Relaxed structures from a DFT study of the etch step *ReO3 + *F → ReO3F(g) (the Re is an adatom, and takes F from the terrace) on Re(0001) with 8.6 F per nm² on its terrace

They can include metastable forms and reference structures, such as a clean host or a free molecule. Learned potentials proposed many of the starting structures, and made any amorphous part.

A slab (F9O3Re65), relaxed in r2SCAN+rVV10 with the first 32 atoms held:
77
Lattice="11.006 0 0 -5.503 9.5315 0 0 0 22.5" pbc="T T F"
Re 0 1.589 6
Re 2.752 1.589 6
Re 5.503 1.589 6
Re 8.255 1.589 6
Re -1.376 3.971 6
Re 1.376 3.971 6
Re 4.127 3.971 6
Re 6.879 3.971 6
Re -2.752 6.354 6
Re 0 6.354 6
Re 2.752 6.354 6
Re 5.503 6.354 6
Re -4.127 8.737 6
Re -1.376 8.737 6
Re 1.376 8.737 6
Re 4.127 8.737 6
Re 1.376 0.794 8.226
Re 4.127 0.794 8.226
Re 6.879 0.794 8.226
Re 9.63 0.794 8.226
Re 0 3.177 8.226
Re 2.752 3.177 8.226
Re 5.503 3.177 8.226
Re 8.255 3.177 8.226
Re -1.376 5.56 8.226
Re 1.376 5.56 8.226
Re 4.127 5.56 8.226
Re 6.879 5.56 8.226
Re -2.752 7.943 8.226
Re 0 7.943 8.226
Re 2.752 7.943 8.226
Re 5.503 7.943 8.226
Re -0.011 1.588 10.499
Re 2.758 1.575 10.46
Re 5.506 1.561 10.513
Re -1.385 3.972 10.514
Re 1.381 3.987 10.523
Re 4.118 3.974 10.501
Re 6.902 3.984 10.5
Re -2.774 6.345 10.544
Re 0.01 6.352 10.515
Re 2.75 6.364 10.528
Re 5.508 6.361 10.507
Re -4.133 8.731 10.5
Re 1.378 8.738 10.518
Re -1.381 8.766 10.541
Re 8.263 1.573 10.553
Re 4.122 8.738 10.551
Re 5.497 3.154 12.501
Re 1.39 0.855 12.563
Re 0.049 3.146 12.555
Re 2.722 3.12 12.64
Re 8.141 3.133 12.638
Re 4.166 5.535 12.624
Re -1.37 5.665 12.615
Re -2.665 7.893 12.603
Re -0.069 7.898 12.59
Re 6.891 0.909 12.651
Re 9.681 0.858 12.729
Re 1.392 5.584 12.665
Re 2.845 7.902 12.67
Re 5.42 7.904 12.652
Re 4.114 0.853 12.811
Re 6.84 5.543 12.761
F -1.365 3.986 13.99
F 1.349 8.722 14.011
F -4.086 8.752 14.003
F 7.097 2.256 14.341
F -1.432 7.138 14.297
F 4.121 7.966 14.352
F 9.602 1.044 14.62
F 7.099 5.573 14.637
F 4.284 0.55 14.666
O 1.338 5.555 14.749
Re 2.739 4.419 14.823
O 4.235 5.377 14.762
O 2.65 3.254 16.054

A slab (F9O3Re65), relaxed in r2SCAN+rVV10 with the first 32 atoms held:
77
Lattice="11.006 0 0 -5.503 9.5315 0 0 0 22.5" pbc="T T F"
Re 0 1.589 6
Re 2.752 1.589 6
Re 5.503 1.589 6
Re 8.255 1.589 6
Re -1.376 3.971 6
Re 1.376 3.971 6
Re 4.127 3.971 6
Re 6.879 3.971 6
Re -2.752 6.354 6
Re 0 6.354 6
Re 2.752 6.354 6
Re 5.503 6.354 6
Re -4.127 8.737 6
Re -1.376 8.737 6
Re 1.376 8.737 6
Re 4.127 8.737 6
Re 1.376 0.794 8.226
Re 4.127 0.794 8.226
Re 6.879 0.794 8.226
Re 9.63 0.794 8.226
Re 0 3.177 8.226
Re 2.752 3.177 8.226
Re 5.503 3.177 8.226
Re 8.255 3.177 8.226
Re -1.376 5.56 8.226
Re 1.376 5.56 8.226
Re 4.127 5.56 8.226
Re 6.879 5.56 8.226
Re -2.752 7.943 8.226
Re 0 7.943 8.226
Re 2.752 7.943 8.226
Re 5.503 7.943 8.226
Re -0.001 1.584 10.522
Re 2.742 1.576 10.471
Re 5.499 1.588 10.529
Re -1.382 3.971 10.54
Re 1.387 3.978 10.528
Re 4.123 3.981 10.537
Re 6.887 3.967 10.543
Re -2.753 6.356 10.526
Re 0.009 6.36 10.51
Re 2.754 6.357 10.492
Re 5.499 6.36 10.506
Re -1.363 8.721 10.519
Re 1.351 8.75 10.515
Re 4.155 8.753 10.517
Re 8.252 1.592 10.56
Re -4.146 8.736 10.557
Re 0.028 3.158 12.542
Re 2.743 7.929 12.505
Re 4.085 0.776 12.553
Re 2.759 3.17 12.63
Re 5.493 3.22 12.604
Re -1.312 5.619 12.594
Re 6.804 5.585 12.599
Re -2.754 8.064 12.614
Re 6.988 0.737 12.659
Re 9.532 0.734 12.665
Re 1.487 0.796 12.682
Re 8.239 3.16 12.668
Re 1.356 5.571 12.655
Re 4.132 5.578 12.66
Re 0.004 7.926 12.756
Re 5.468 7.904 12.761
F 5.481 1.543 14.027
F -2.758 6.439 14.026
F 0.02 1.538 14.068
F -1.337 3.985 14.082
F 6.843 3.967 14.175
F -3.079 9.35 14.33
F 8.259 0.281 14.371
F -0.037 8.139 14.645
F 5.514 8.105 14.642
Re 2.736 4.437 14.83
O 1.269 5.467 14.767
O 4.18 5.495 14.783
O 2.744 3.231 16.029

A slab (F9O3Re65), relaxed in r2SCAN+rVV10 with the first 32 atoms held:
77
Lattice="11.006 0 0 -5.503 9.5315 0 0 0 22.5" pbc="T T F"
Re 0 1.589 6
Re 2.752 1.589 6
Re 5.503 1.589 6
Re 8.255 1.589 6
Re -1.376 3.971 6
Re 1.376 3.971 6
Re 4.127 3.971 6
Re 6.879 3.971 6
Re -2.752 6.354 6
Re 0 6.354 6
Re 2.752 6.354 6
Re 5.503 6.354 6
Re -4.127 8.737 6
Re -1.376 8.737 6
Re 1.376 8.737 6
Re 4.127 8.737 6
Re 1.376 0.794 8.226
Re 4.127 0.794 8.226
Re 6.879 0.794 8.226
Re 9.63 0.794 8.226
Re 0 3.177 8.226
Re 2.752 3.177 8.226
Re 5.503 3.177 8.226
Re 8.255 3.177 8.226
Re -1.376 5.56 8.226
Re 1.376 5.56 8.226
Re 4.127 5.56 8.226
Re 6.879 5.56 8.226
Re -2.752 7.943 8.226
Re 0 7.943 8.226
Re 2.752 7.943 8.226
Re 5.503 7.943 8.226
Re 0.004 1.568 10.521
Re 2.75 1.575 10.476
Re 5.51 1.586 10.545
Re -1.397 3.986 10.516
Re 1.385 3.978 10.513
Re 4.127 3.982 10.537
Re 6.885 3.977 10.522
Re -2.733 6.345 10.526
Re 0 6.35 10.505
Re 2.754 6.355 10.516
Re 5.495 6.357 10.507
Re -1.378 8.738 10.521
Re 1.372 8.748 10.547
Re 4.131 8.744 10.519
Re -4.13 8.763 10.544
Re 8.252 1.588 10.556
Re -0.008 3.16 12.515
Re 4.067 0.867 12.621
Re 9.626 0.903 12.645
Re 5.454 3.14 12.578
Re 8.357 3.12 12.64
Re 2.751 3.169 12.645
Re 6.88 5.651 12.586
Re -2.851 7.888 12.598
Re -0.009 7.867 12.584
Re 2.747 7.905 12.558
Re 5.584 7.887 12.62
Re 6.889 0.819 12.693
Re 1.349 5.578 12.659
Re 4.131 5.575 12.66
Re 1.41 0.858 12.814
Re -1.345 5.562 12.771
F 6.882 4.007 13.995
F -1.453 8.707 14.018
F 4.168 8.716 14.021
F 1.384 8.694 14.106
F 5.515 1.575 14.207
F 9.496 2.315 14.347
F -4.139 7.25 14.301
F -1.608 5.489 14.647
F 1.186 0.609 14.673
Re 2.744 4.495 14.827
O 4.221 5.523 14.755
O 1.338 5.609 14.767
O 2.717 3.318 16.051

A slab (F9O3Re65), relaxed in r2SCAN+rVV10 with the first 32 atoms held:
77
Lattice="11.006 0 0 -5.503 9.5315 0 0 0 22.5" pbc="T T F"
Re 0 1.589 6
Re 2.752 1.589 6
Re 5.503 1.589 6
Re 8.255 1.589 6
Re -1.376 3.971 6
Re 1.376 3.971 6
Re 4.127 3.971 6
Re 6.879 3.971 6
Re -2.752 6.354 6
Re 0 6.354 6
Re 2.752 6.354 6
Re 5.503 6.354 6
Re -4.127 8.737 6
Re -1.376 8.737 6
Re 1.376 8.737 6
Re 4.127 8.737 6
Re 1.376 0.794 8.226
Re 4.127 0.794 8.226
Re 6.879 0.794 8.226
Re 9.63 0.794 8.226
Re 0 3.177 8.226
Re 2.752 3.177 8.226
Re 5.503 3.177 8.226
Re 8.255 3.177 8.226
Re -1.376 5.56 8.226
Re 1.376 5.56 8.226
Re 4.127 5.56 8.226
Re 6.879 5.56 8.226
Re -2.752 7.943 8.226
Re 0 7.943 8.226
Re 2.752 7.943 8.226
Re 5.503 7.943 8.226
Re 0.004 1.569 10.521
Re 2.751 1.575 10.477
Re 5.51 1.585 10.545
Re -1.395 3.986 10.516
Re 1.385 3.978 10.512
Re 4.128 3.982 10.538
Re 6.885 3.977 10.522
Re -2.734 6.344 10.526
Re 0.001 6.35 10.505
Re 2.754 6.355 10.516
Re 5.496 6.357 10.508
Re -1.378 8.738 10.521
Re 1.371 8.748 10.548
Re 4.13 8.744 10.52
Re -4.13 8.763 10.544
Re 8.251 1.587 10.554
Re -0.014 3.156 12.519
Re 4.068 0.868 12.62
Re 9.626 0.901 12.641
Re 5.454 3.139 12.578
Re 8.356 3.122 12.635
Re 2.75 3.168 12.644
Re 6.88 5.653 12.588
Re -2.851 7.888 12.598
Re -0.008 7.867 12.584
Re 2.746 7.904 12.559
Re 5.584 7.886 12.62
Re 6.89 0.818 12.695
Re 1.348 5.576 12.656
Re 4.13 5.574 12.661
Re 1.412 0.856 12.816
Re -1.345 5.563 12.771
F 6.882 4.006 13.994
F -1.456 8.708 14.018
F 4.168 8.718 14.021
F 1.384 8.694 14.109
F 5.516 1.574 14.207
F 9.555 2.343 14.336
F -4.136 7.246 14.301
F -1.605 5.482 14.647
F 1.18 0.613 14.674
Re 2.74 4.491 14.828
O 4.218 5.52 14.757
O 1.335 5.604 14.766
O 2.714 3.316 16.054

A slab (F8Re64), relaxed in r2SCAN+rVV10 with the first 32 atoms held:
72
Lattice="11.006 0 0 -5.503 9.5315 0 0 0 22.5" pbc="T T F"
Re 0 1.589 6
Re 2.752 1.589 6
Re 5.503 1.589 6
Re 8.255 1.589 6
Re -1.376 3.971 6
Re 1.376 3.971 6
Re 4.127 3.971 6
Re 6.879 3.971 6
Re -2.752 6.354 6
Re 0 6.354 6
Re 2.752 6.354 6
Re 5.503 6.354 6
Re -4.127 8.737 6
Re -1.376 8.737 6
Re 1.376 8.737 6
Re 4.127 8.737 6
Re 1.376 0.794 8.226
Re 4.127 0.794 8.226
Re 6.879 0.794 8.226
Re 9.63 0.794 8.226
Re 0 3.177 8.226
Re 2.752 3.177 8.226
Re 5.503 3.177 8.226
Re 8.255 3.177 8.226
Re -1.376 5.56 8.226
Re 1.376 5.56 8.226
Re 4.127 5.56 8.226
Re 6.879 5.56 8.226
Re -2.752 7.943 8.226
Re 0 7.943 8.226
Re 2.752 7.943 8.226
Re 5.503 7.943 8.226
Re -0.001 1.561 10.516
Re 2.752 1.586 10.494
Re 5.506 1.586 10.494
Re 8.249 1.579 10.54
Re -1.388 3.982 10.499
Re 1.372 3.967 10.475
Re 4.128 3.98 10.485
Re 6.879 3.975 10.472
Re -0.021 6.342 10.544
Re -2.72 6.365 10.53
Re 2.754 6.353 10.516
Re 5.493 6.37 10.503
Re -1.374 8.741 10.511
Re 4.127 8.738 10.522
Re 1.378 8.755 10.544
Re -4.129 8.755 10.575
Re 0.007 3.216 12.528
Re 6.899 5.519 12.527
Re 4.119 0.847 12.575
Re 9.63 0.918 12.646
Re 2.743 3.189 12.567
Re 5.517 3.168 12.567
Re 8.298 3.163 12.623
Re 4.149 5.515 12.579
Re 1.393 5.59 12.6
Re -2.862 7.889 12.642
Re 0.089 7.889 12.601
Re 2.678 7.889 12.619
Re 5.59 7.857 12.673
Re 6.833 0.825 12.776
Re 1.392 0.881 12.772
Re -1.4 5.519 12.886
F -1.374 8.727 14.014
F 4.123 8.703 14.03
F 9.305 2.267 14.329
F 1.316 7.093 14.301
F -4.11 7.491 14.362
F 6.946 0.623 14.66
F 1.273 0.686 14.658
F -1.306 5.739 14.742

A slab (F9O3Re65), relaxed in r2SCAN+rVV10 with the first 32 atoms held:
77
Lattice="11.006 0 0 -5.503 9.5315 0 0 0 22.5" pbc="T T F"
Re 0 1.589 6
Re 2.752 1.589 6
Re 5.503 1.589 6
Re 8.255 1.589 6
Re -1.376 3.971 6
Re 1.376 3.971 6
Re 4.127 3.971 6
Re 6.879 3.971 6
Re -2.752 6.354 6
Re 0 6.354 6
Re 2.752 6.354 6
Re 5.503 6.354 6
Re -4.127 8.737 6
Re -1.376 8.737 6
Re 1.376 8.737 6
Re 4.127 8.737 6
Re 1.376 0.794 8.226
Re 4.127 0.794 8.226
Re 6.879 0.794 8.226
Re 9.63 0.794 8.226
Re 0 3.177 8.226
Re 2.752 3.177 8.226
Re 5.503 3.177 8.226
Re 8.255 3.177 8.226
Re -1.376 5.56 8.226
Re 1.376 5.56 8.226
Re 4.127 5.56 8.226
Re 6.879 5.56 8.226
Re -2.752 7.943 8.226
Re 0 7.943 8.226
Re 2.752 7.943 8.226
Re 5.503 7.943 8.226
Re -0.025 1.605 10.54
Re 2.761 1.59 10.476
Re 5.487 1.59 10.527
Re 1.383 3.946 10.468
Re 6.879 3.971 10.465
Re -2.734 6.339 10.476
Re 2.747 6.349 10.458
Re -0.01 6.359 10.526
Re 5.491 6.372 10.509
Re -4.137 8.729 10.484
Re -1.365 8.741 10.504
Re 1.375 8.749 10.524
Re 8.254 1.595 10.55
Re -1.357 3.976 10.569
Re 4.128 3.97 10.573
Re 4.127 8.728 10.572
Re 1.405 0.804 12.512
Re 1.339 5.45 12.504
Re 6.809 5.633 12.496
Re -2.743 7.97 12.492
Re 6.822 0.828 12.591
Re 8.283 3.323 12.596
Re 2.741 7.864 12.576
Re 9.722 0.691 12.652
Re 4.125 0.78 12.685
Re 2.738 3.134 12.726
Re 5.582 3.188 12.693
Re 4.036 5.619 12.691
Re -0.053 7.842 12.657
Re 0.055 3.138 12.797
Re -1.482 5.624 12.813
Re 5.602 8.012 12.834
F 8.265 1.628 13.991
F 1.374 8.723 14.057
F -2.301 4.506 14.347
F 6.477 6.838 14.325
F -0.842 6.872 14.378
F 4.978 9.227 14.414
F 4.251 0.666 14.604
F -0.191 2.95 14.655
O 5.808 3.161 14.736
O 2.645 3.043 14.787
Re 4.184 3.985 14.789
O 4.036 5.794 14.751
F 4.26 4.008 16.681

A slab (F9O3Re65), relaxed in r2SCAN+rVV10 with the first 32 atoms held:
77
Lattice="11.006 0 0 -5.503 9.5315 0 0 0 22.5" pbc="T T F"
Re 0 1.589 6
Re 2.752 1.589 6
Re 5.503 1.589 6
Re 8.255 1.589 6
Re -1.376 3.971 6
Re 1.376 3.971 6
Re 4.127 3.971 6
Re 6.879 3.971 6
Re -2.752 6.354 6
Re 0 6.354 6
Re 2.752 6.354 6
Re 5.503 6.354 6
Re -4.127 8.737 6
Re -1.376 8.737 6
Re 1.376 8.737 6
Re 4.127 8.737 6
Re 1.376 0.794 8.226
Re 4.127 0.794 8.226
Re 6.879 0.794 8.226
Re 9.63 0.794 8.226
Re 0 3.177 8.226
Re 2.752 3.177 8.226
Re 5.503 3.177 8.226
Re 8.255 3.177 8.226
Re -1.376 5.56 8.226
Re 1.376 5.56 8.226
Re 4.127 5.56 8.226
Re 6.879 5.56 8.226
Re -2.752 7.943 8.226
Re 0 7.943 8.226
Re 2.752 7.943 8.226
Re 5.503 7.943 8.226
Re -0.005 1.579 10.542
Re 2.743 1.603 10.461
Re 5.512 1.603 10.461
Re 8.26 1.578 10.542
Re -1.376 3.95 10.526
Re 1.365 3.96 10.518
Re 6.889 3.96 10.518
Re -2.756 6.379 10.498
Re 0.004 6.379 10.498
Re 2.764 6.359 10.499
Re 5.491 6.359 10.499
Re -4.121 8.731 10.52
Re -1.376 8.713 10.482
Re 1.369 8.731 10.52
Re 4.127 3.979 10.584
Re 4.127 8.728 10.566
Re 4.127 0.739 12.477
Re 1.363 5.498 12.524
Re 6.892 5.498 12.524
Re -1.376 5.563 12.472
Re 1.424 0.808 12.552
Re 6.83 0.808 12.553
Re 2.629 7.892 12.611
Re 5.626 7.892 12.611
Re 9.63 0.87 12.651
Re 2.751 3.106 12.707
Re 5.504 3.106 12.707
Re -0.006 3.286 12.732
Re 8.26 3.286 12.732
Re 4.127 5.612 12.743
Re -2.773 7.935 12.848
Re 0.022 7.935 12.848
F 4.127 8.713 13.982
F 0.063 1.597 14.146
F 8.191 1.596 14.146
F 0.351 4.578 14.337
F 7.904 4.577 14.337
F -4.132 7.789 14.402
F -1.376 7.849 14.414
F 1.381 7.787 14.402
O 2.573 3.028 14.761
O 5.681 3.028 14.761
Re 4.127 3.965 14.785
O 4.128 5.793 14.78
F 4.126 3.971 16.684

A slab (F9O3Re65), relaxed in r2SCAN+rVV10 with the first 32 atoms held:
77
Lattice="11.006 0 0 -5.503 9.5315 0 0 0 22.5" pbc="T T F"
Re 0 1.589 6
Re 2.752 1.589 6
Re 5.503 1.589 6
Re 8.255 1.589 6
Re -1.376 3.971 6
Re 1.376 3.971 6
Re 4.127 3.971 6
Re 6.879 3.971 6
Re -2.752 6.354 6
Re 0 6.354 6
Re 2.752 6.354 6
Re 5.503 6.354 6
Re -4.127 8.737 6
Re -1.376 8.737 6
Re 1.376 8.737 6
Re 4.127 8.737 6
Re 1.376 0.794 8.226
Re 4.127 0.794 8.226
Re 6.879 0.794 8.226
Re 9.63 0.794 8.226
Re 0 3.177 8.226
Re 2.752 3.177 8.226
Re 5.503 3.177 8.226
Re 8.255 3.177 8.226
Re -1.376 5.56 8.226
Re 1.376 5.56 8.226
Re 4.127 5.56 8.226
Re 6.879 5.56 8.226
Re -2.752 7.943 8.226
Re 0 7.943 8.226
Re 2.752 7.943 8.226
Re 5.503 7.943 8.226
Re -0.003 1.589 10.529
Re 2.734 1.601 10.487
Re 5.505 1.603 10.459
Re 8.262 1.597 10.546
Re -1.385 3.962 10.529
Re 1.382 3.959 10.493
Re 6.874 3.961 10.478
Re 2.769 6.35 10.471
Re -2.75 6.354 10.495
Re -0.01 6.377 10.525
Re 5.496 6.358 10.482
Re -4.139 8.731 10.543
Re -1.366 8.706 10.526
Re 1.363 8.741 10.473
Re 4.147 8.753 10.525
Re 4.132 3.975 10.593
Re 4.144 0.802 12.483
Re 1.355 5.535 12.509
Re 6.853 5.561 12.5
Re 2.723 7.938 12.511
Re 1.46 0.739 12.634
Re 6.908 0.746 12.59
Re -0.011 3.271 12.612
Re -1.276 5.511 12.63
Re 9.525 0.726 12.687
Re 2.72 3.139 12.734
Re 5.567 3.143 12.73
Re 8.23 3.208 12.723
Re 5.476 7.928 12.726
Re -2.753 8.069 12.652
Re 4.136 5.622 12.754
Re 0.052 7.989 12.844
F 0.006 1.596 14.02
F -2.73 6.369 14.021
F 8.188 0.411 14.325
F -0.034 4.797 14.287
F -2.91 9.409 14.32
F 8.475 3.174 14.602
F 5.599 8.155 14.61
O 2.49 3.008 14.741
F -0.106 7.841 14.705
O 5.631 3.049 14.8
Re 4.067 3.947 14.8
O 4.037 5.762 14.798
F 3.959 3.928 16.69
